Relaxed structures: amorphous Si51Y19Mg18B12 oxynitride with 18% N

A learned potential made each cell by melting and quenching, and DFT then relaxed it at 0 K.

A cell of the glass, with its volume free (B5Mg7N11O50Si20Y8), relaxed in r2SCAN+rVV10:
101
Lattice="10.7635 0 0 0 10.7635 0 0 0 10.7635" pbc="T T T"
O 7.078 6.123 0.07
B 3.442 10.55 0.073
B 8.919 0.217 0.168
Si 1.088 5.537 0.386
O 4.743 10.575 0.42
N 10.255 0.129 0.827
O 7.795 0.625 0.836
Y 4.89 6.339 0.805
N 2.307 0.144 0.869
O 8.417 8.402 0.912
Mg 10.444 8.569 0.936
Si 3.182 3.428 0.966
O 4.671 4.033 1.064
O 1.069 7.058 1.097
O 5.929 8.206 1.202
O 10.759 2.718 1.271
N 2.012 4.585 1.483
O 8.183 3.959 1.632
Si 10.487 1.286 2.037
O 3.04 2.201 2.046
O 3.496 7.86 1.968
B 2.827 0.798 2.07
Si 7.201 8.593 2.123
Si 9.592 3.471 2.196
Mg 6.277 3.847 2.216
Mg 4.757 9.557 2.276
Si 1.992 7.558 2.398
O 1.063 8.885 2.683
Mg 7.366 1.008 2.906
O 9.228 1.949 2.881
O 3.539 0.186 3.045
O 5.685 5.598 2.977
O 0.9 0.785 3.051
O 7.659 7.391 3.135
N 6.748 9.86 3.087
N 10.529 4.51 3.184
Si 1.55 4.71 3.157
O 5.99 2.418 3.449
O 1.86 6.328 3.458
Si 0.611 10.071 3.751
Si 6.875 6.205 3.906
O 9.806 9.946 3.881
O 8.047 5.063 4.149
Y 3.953 2.202 4.239
O 9.98 7.072 4.194
Si 9.647 5.45 4.298
N 2.392 3.91 4.359
O 7.848 1.039 4.935
Y 8.046 9.471 4.966
O 1.545 9.998 5.048
O 3.177 7.847 5.151
Y 3.968 5.789 5.304
O 6.278 6.711 5.296
Mg 6.505 2.535 5.428
O 10.367 1.954 5.804
O 4.94 1.178 5.941
O 4.997 3.874 5.862
N 10.194 5.339 5.905
Si 10.141 7.076 5.888
Si 2.08 8.698 5.883
Y 0.843 3.647 6.009
Si 8.934 1.335 6.133
O 0.699 7.945 6.367
N 8.817 7.896 6.504
O 8.015 2.492 6.909
O 8.99 10.648 6.852
O 2.508 5.289 7.115
O 4.915 6.526 7.32
O 2.602 9.348 7.267
Y 7.23 6.676 7.434
Si 4.729 1.234 7.529
Mg 5.01 4.36 7.831
O 3.155 1.757 7.859
O 6.976 4.558 8.018
O 4.925 10.367 8.045
Y 9.829 9.118 8.196
Si 7.316 2.974 8.339
O 1.241 3.544 8.366
Si 1.595 5.22 8.424
O 0.24 6.124 8.357
Si 3.676 9.355 8.425
N 5.851 2.058 8.471
B 4.506 6.693 8.604
Si 2.072 2.255 8.995
O 4.043 7.922 9.071
N 9.045 7.133 9.301
O 6.857 8.447 9.312
O 0.978 1.129 9.387
O 4.668 5.647 9.439
B 10.1 6.187 9.451
O 8.206 2.887 9.639
O 2.969 10.183 9.598
O 8.769 10.504 9.653
Y 6.54 10.753 9.812
O 2.167 5.589 9.893
O 0.529 9.25 9.98
O 2.908 2.807 10.253
Si 7.759 7.526 10.339
Si 0.945 10.716 10.549
Mg 8.371 4.58 10.553
N 10.299 5.326 10.592

A cell of the glass, with its volume free (B4Mg7N11O49Si21Y7), relaxed in r2SCAN+rVV10:
99
Lattice="10.8681 0 0 0 10.8681 0 0 0 10.8681" pbc="T T T"
O 3.289 9.053 0.264
O 0.706 2.887 0.535
O 4.096 6.092 0.491
Y 9.177 8.297 0.515
O 8.925 10.375 0.633
Mg 10.767 0.143 0.662
O 10.096 5.028 0.689
N 5.837 1.758 1.045
Si 6.33 3.376 1.043
O 7.872 6.339 1.166
Mg 7.231 0.193 1.313
O 5.592 8.17 1.486
O 7.877 3.618 1.557
Si 8.753 5.018 1.609
Si 4.24 9.064 1.576
O 0.464 9.202 1.587
O 1.24 0.915 1.843
Si 1.615 2.491 1.816
N 3.335 2.669 1.843
O 4.104 10.713 1.976
Si 4.557 1.446 2.101
O 5.336 4.176 2.178
B 3.954 3.883 2.394
B 0.064 8.416 2.642
O 9.656 7.936 2.668
N 3.364 8.39 2.826
Y 4.845 6.497 3.075
O 1.035 3.29 3.155
O 3.343 4.789 3.176
O 9.021 5.184 3.194
Y 2.057 10.332 3.196
O 7.104 0.253 3.288
O 4.878 1.609 3.691
B 2.424 7.772 3.65
N 0.993 8.151 3.762
O 9.807 1.901 3.933
Mg 8.485 6.964 3.896
Si 6.334 1.17 4.312
Si 0.444 2.25 4.359
N 6.579 6.621 4.492
N 1.745 1.242 4.605
O 2.938 6.9 4.595
Y 8.806 3.621 4.691
O 6.907 2.546 4.996
Y 1.969 4.74 4.991
O 0.076 5.919 5.004
Si 0.247 7.475 5.222
O 9.629 8.235 5.439
O 2.658 9.894 5.51
O 0.033 10.509 5.61
O 0.267 3.263 5.664
O 5.829 0.468 5.786
Si 1.601 0.207 5.895
Si 6.356 7.07 6.063
O 8.132 10.175 6.091
O 4.049 3.907 6.209
O 5.852 8.684 6.189
Si 9.663 9.701 6.228
Mg 5.524 2.616 6.545
Si 6.579 10.106 6.529
O 1.001 7.94 6.558
Y 3.205 8.061 6.58
O 4.944 6.451 6.773
O 8.81 4.136 6.871
O 2.486 5.831 6.904
Si 3.914 5.172 7.202
N 7.686 6.747 7.159
O 1.734 0.822 7.398
Mg 10.371 3.068 7.561
O 6.371 4.265 7.708
Si 7.798 5.061 7.676
O 10.059 9.739 7.854
O 9.759 1.268 7.984
O 6.416 10.277 8.124
B 10.283 0.176 8.445
Mg 0.615 8.215 8.414
N 2.393 9.378 8.53
O 5.228 2.269 8.559
Si 8.392 7.178 8.726
Si 2.02 0.139 8.876
N 4.079 4.871 8.899
Si 5.436 3.791 9.062
O 10.796 4.025 9.11
O 8.147 5.579 9.209
O 9.908 7.49 9.247
O 4.897 8.332 9.202
O 2.605 7.062 9.409
Si 6.257 9.32 9.439
O 0.406 0.09 9.513
Si 3.304 8.528 9.635
N 7.452 8.177 9.704
O 3.021 0.855 9.849
Mg 4.921 1.067 10.065
Si 3.128 5.658 10.146
N 6.168 4.163 10.474
Si 0.342 4.264 10.596
O 5.968 10.333 10.635
O 1.766 5.057 10.729
Y 6.144 6.462 10.687

A cell of the glass, with its volume free (B5Mg7N11O50Si20Y8), relaxed in r2SCAN+rVV10:
101
Lattice="10.6771 0 0 0 10.6771 0 0 0 10.6771" pbc="T T T"
Y 2.856 1.993 0.011
Si 3.608 9.898 0.02
Y 3.062 6.665 0.11
O 8.975 10.07 0.267
O 4.203 8.514 0.562
Si 0.063 2.61 0.738
O 5.082 2.68 0.708
O 8.013 4.05 0.935
N 1.058 1.343 1.049
O 3.364 4.374 1.004
N 7.322 1.55 1.185
O 3.442 0.172 1.334
O 1.516 6.824 1.5
Si 7.951 10.666 1.467
O 6.719 6.656 1.563
O 6.811 9.525 1.565
Y 8.628 7.849 1.82
Si 5.947 2.149 2.024
O 4.446 6.097 1.972
O 10.237 3.397 2.078
Si 8.881 4.238 2.353
B 3.666 5.002 2.366
B 5.65 6.76 2.364
N 10.659 8.822 2.558
Y 4.877 9.592 2.64
O 8.958 5.756 2.772
Mg 2.082 0.798 2.859
O 6.053 3.539 2.867
Si 1.054 7.567 2.858
N 8.832 10.512 2.925
O 5.334 1.076 3.025
B 10.319 10.109 3.033
N 5.485 7.566 3.539
N 3.239 4.723 3.643
O 2.427 8.094 3.595
O 0.393 0.367 3.719
O 8.369 3.405 3.739
O 2.784 2.315 3.978
O 0.431 6.571 4.042
B 2.338 3.639 4.094
O 3.295 10.331 4.21
Si 6.804 3.745 4.318
N 8.231 8.181 4.344
Si 8.194 9.911 4.423
O 6.466 9.887 4.627
N 1.047 3.902 4.708
Mg 8.558 6.22 4.671
Si 6.562 8.164 4.693
O 6.758 5.27 4.758
Y 10.131 2.164 4.852
Si 2.555 9.033 4.928
Si 0.66 5.452 5.198
Y 4.415 6.19 5.243
Y 4.465 1.353 5.251
O 6.21 2.741 5.418
O 8.93 0.08 5.583
O 3.681 8.254 5.821
O 9.844 5.411 5.996
O 1.365 9.244 6.01
O 6.182 7.439 6.06
O 1.648 6.171 6.335
O 0.603 1.429 6.518
O 8.631 3.257 6.68
Mg 10.485 10.267 6.671
O 3.068 0.533 6.843
O 2.838 3.015 6.964
O 4.316 5.173 7.188
Si 1.982 1.64 7.308
O 5.662 1.046 7.38
Mg 6.953 2.538 7.399
Si 9.165 4.611 7.386
Y 3.228 9.228 7.725
Mg 6.731 7.545 7.843
Si 3.331 4.21 7.961
Si 1.497 6.421 7.953
N 8.205 5.738 8.218
O 5.429 9.105 8.155
O 10.38 4.117 8.405
O 0.05 6.946 8.444
O 2.627 7.367 8.608
O 10.015 10.411 8.601
Si 5.794 10.639 8.561
N 1.962 4.953 8.734
N 8.306 8.359 8.737
O 1.708 1.566 8.895
Si 9.157 6.937 9.01
O 7.308 0.146 9.138
B 0.791 4.202 9.198
O 4.01 3.43 9.278
Si 8.642 9.872 9.283
O 7.108 3.027 9.361
O 4.581 0.196 9.728
O 2.249 9.749 9.855
Mg 0.571 0.177 10.039
O 5.384 5.433 10.214
O 9.475 2.185 10.455
O 0.89 3.705 10.476
Si 4.698 4.087 10.631
Mg 7.318 5.629 10.554
O 9.07 6.655 10.629
Si 7.924 2.631 10.654

A cell of the glass, with its volume free (B5Mg7N10O48Si19Y7), relaxed in r2SCAN+rVV10:
96
Lattice="10.6268 0 0 0 10.6268 0 0 0 10.6268" pbc="T T T"
N 0.693 1.434 0
Si 7.033 1.707 0.089
O 3.081 1.756 0.136
Si 4.281 2.825 0.217
O 5.582 8.606 0.249
O 0.62 9.069 0.202
O 3.027 8.557 0.466
O 0.351 4.614 0.598
Si 6.994 9.324 0.556
O 4.48 6.239 0.653
Si 8.944 7.348 0.72
Mg 2.402 5.12 0.844
Mg 9.78 3.094 1.02
Si 4.39 7.848 0.991
Si 1.698 8.926 1.407
O 8.068 6.221 1.529
Si 0.741 0.979 1.638
O 6.933 1.81 1.686
O 4.468 3.339 1.722
O 9.801 0.429 1.759
O 9.601 8.12 2.032
O 1.765 10.418 2.132
O 7.154 9.495 2.185
O 0.787 2.331 2.524
O 8.74 3.868 2.623
N 1.582 7.705 2.599
O 4.456 7.956 2.589
O 2.763 4.875 2.754
Si 8.598 5.449 2.871
Si 6.298 1.561 3.138
Si 4.237 3.922 3.246
Si 0.023 7.524 3.164
O 10.149 5.951 3.281
Mg 5.545 9.323 3.337
O 5.065 0.561 3.353
Y 8.949 10.18 3.474
O 5.777 3.004 3.724
Y 1.119 3.824 4.042
O 4.862 5.228 4.027
Y 3.218 6.722 4.004
O 7.58 1.212 4.095
O 7.679 5.664 4.193
O 3.306 3.074 4.356
O 10.267 8.53 4.394
Y 7.698 3.484 4.772
Mg 4.023 1.294 4.972
O 9.768 2.974 5.047
O 5.804 8.46 5.062
O 1.485 5.762 5.228
Mg 6.217 6.457 5.347
O 10.268 0.351 5.466
O 3.674 10.062 5.511
Si 10.346 1.843 6.044
Mg 4.309 4.197 6.021
O 4.284 6.389 6.096
O 1.293 2.485 6.179
Si 5.03 9.428 6.165
Y 0.739 9.126 6.269
O 4.938 2.217 6.433
O 6.15 10.494 6.637
N 6.306 4.147 6.664
Si 0.935 6.187 6.723
O 10.209 7.116 6.726
B 6.097 2.69 6.923
O 7.237 6.58 7.23
N 2.037 7.404 7.31
B 7.189 0.403 7.36
Si 3.716 7.198 7.381
N 7.244 1.892 7.456
O 3.174 4.346 7.534
O 0.547 4.789 7.508
O 4.538 8.606 7.464
N 10.043 2.212 7.718
Si 0.881 3.202 7.674
Si 7.03 5.095 7.861
O 8.152 10.216 7.894
Y 8.677 8.021 8.106
O 8.409 4.308 8.249
O 0.012 9.28 8.28
Si 8.523 2.675 8.421
B 3.014 3.794 8.721
O 4.093 6.642 8.839
N 1.947 2.828 8.918
O 6.254 5.251 9.324
Mg 1.389 8.074 9.3
Si 4.748 5.57 9.792
N 3.753 4.185 9.944
Y 9.728 10.605 9.871
B 1.863 1.976 10.085
O 5.64 2.316 10.15
N 8.479 2.273 10.077
O 1.542 6.298 10.138
O 9.832 6.538 10.213
O 7.019 0.114 10.404
N 8.235 8.506 10.387
B 0.352 5.756 10.492

A cell of the glass, with its volume free (B5Mg7N11O50Si20Y8), relaxed in r2SCAN+rVV10:
101
Lattice="10.6947 0 0 0 10.6947 0 0 0 10.6947" pbc="T T T"
Si 0.781 0.817 0.222
O 3.908 9.689 0.195
O 9.483 4.681 0.276
O 5.118 5.878 0.255
Si 3.854 0.518 0.51
Y 10.251 8.376 0.455
O 0.214 2.245 0.833
O 2.334 0.97 0.913
O 8.087 8.044 0.882
O 10.532 10.439 1.01
N 6.552 3.841 1.15
B 10.292 5.232 1.182
O 3.687 4.015 1.335
O 0.979 5.058 1.251
Si 5.164 4.749 1.421
O 4.999 1.045 1.598
O 7.974 1.784 1.858
O 9.792 6.252 2.099
O 1.133 8.161 2.136
O 5.794 8.374 2.239
Mg 9.778 1.047 2.316
Si 7.381 8.278 2.269
Y 1.957 2.896 2.41
Si 7.234 3.096 2.498
O 3.135 7.152 2.64
B 2.362 8.445 2.698
O 5.261 5.467 2.893
O 8.069 9.549 3.11
Si 5.011 1.361 3.263
O 8.19 4.116 3.344
Y 1.081 6.165 3.327
B 9.13 6.59 3.341
O 7.78 6.97 3.256
O 6.019 2.619 3.486
N 2.873 9.475 3.479
N 0.861 0.955 3.606
O 0.218 4.092 3.597
N 3.442 1.553 3.738
Si 4.046 6.226 3.67
O 5.887 0.105 3.924
Si 2.351 0.272 4.099
O 9.576 2.06 4.123
O 2.906 5.123 4.185
Si 9.461 3.721 4.279
Si 7.284 10.129 4.403
N 9.865 6.658 4.51
Mg 4.57 8.99 4.508
B 0.196 1.72 4.552
Mg 6.617 6.684 4.815
N 4.66 6.953 5.029
O 6.707 8.892 5.349
O 8.319 0.206 5.374
O 0.705 2.312 5.747
O 2.172 0.025 5.769
N 9.218 3.935 5.921
Si 9.455 7.277 6.052
B 9.35 10.217 6.163
N 9.703 8.894 6.276
Y 3.606 5.452 6.406
O 7.858 6.764 6.388
N 4.705 10.074 6.415
Si 0.003 3.606 6.582
O 1.239 4.683 6.677
O 6.23 2.725 6.764
Si 6.076 9.341 6.893
O 9.933 0.434 7.027
Si 3.256 10.574 6.976
Y 8.231 2.067 7.238
O 5.937 5.368 7.269
O 10.194 6.512 7.29
N 2.289 6.909 7.427
Mg 0.897 1.343 7.613
O 2.977 1.387 7.712
Si 0.938 5.971 7.746
O 7.199 10.24 7.664
Si 6.929 6.609 7.756
O 5.972 7.959 7.778
Si 5.834 3.791 7.893
O 10.422 2.955 8.059
O 2.622 9.556 8.076
Mg 10.587 9.492 8.197
N 4.196 3.858 8.357
Si 2.392 8.061 8.693
Si 3.413 2.459 8.903
O 6.957 3.535 9.069
O 0.927 5.366 9.233
O 7.532 6.422 9.184
Si 7.843 10.242 9.213
O 8.256 1.136 9.304
O 0.76 0.489 9.357
O 0.914 8.236 9.387
O 9.069 9.245 9.359
O 2.141 3.028 9.697
O 3.463 7.398 9.711
O 4.362 1.528 9.939
Mg 0.206 3.601 9.925
Y 2.956 5.228 10.213
O 6.603 10.113 10.241
Mg 7.594 4.949 10.394
Y 6.665 1.775 10.663
Y 5.385 8.168 10.687
